Relaxed crystal structures

Y2SiCl2 (R-3m), relaxed in r2SCAN+rVV10:
{"group": "R-3m", "cell": {"a": 4.041, "c": 27.728}, "sites": [["Y", "6c", 0, 0, 0.3917], ["Si", "3a", 0, 0, 0], ["Cl", "6c", 0, 0, 0.2186]]}

Y2CF2 (P-3m1), relaxed in r2SCAN+rVV10:
{"group": "P-3m1", "cell": {"a": 3.657, "c": 6.289}, "sites": [["Y", "2d", "1/3", "2/3", 0.2149], ["C", "1a", 0, 0, 0], ["F", "2d", "2/3", "1/3", 0.3882]]}

Y2CF2 (R-3m), relaxed in r2SCAN+rVV10:
{"group": "R-3m", "cell": {"a": 3.559, "c": 21.436}, "sites": [["Y", "6c", 0, 0, 0.3973], ["C", "3a", 0, 0, 0], ["F", "6c", 0, 0, 0.2157]]}

Sc2CF2 (R-3m), relaxed in r2SCAN+rVV10:
{"group": "R-3m", "cell": {"a": 3.26, "c": 21.147}, "sites": [["Sc", "6c", 0, 0, 0.3931], ["C", "3a", 0, 0, 0], ["F", "6c", 0, 0, 0.2204]]}

Sc2CF2 (P-3m1), relaxed in r2SCAN+rVV10:
{"group": "P-3m1", "cell": {"a": 3.302, "c": 6.436}, "sites": [["Sc", "2d", "1/3", "2/3", 0.1954], ["C", "1a", 0, 0, 0], ["F", "2d", "2/3", "1/3", 0.3633]]}
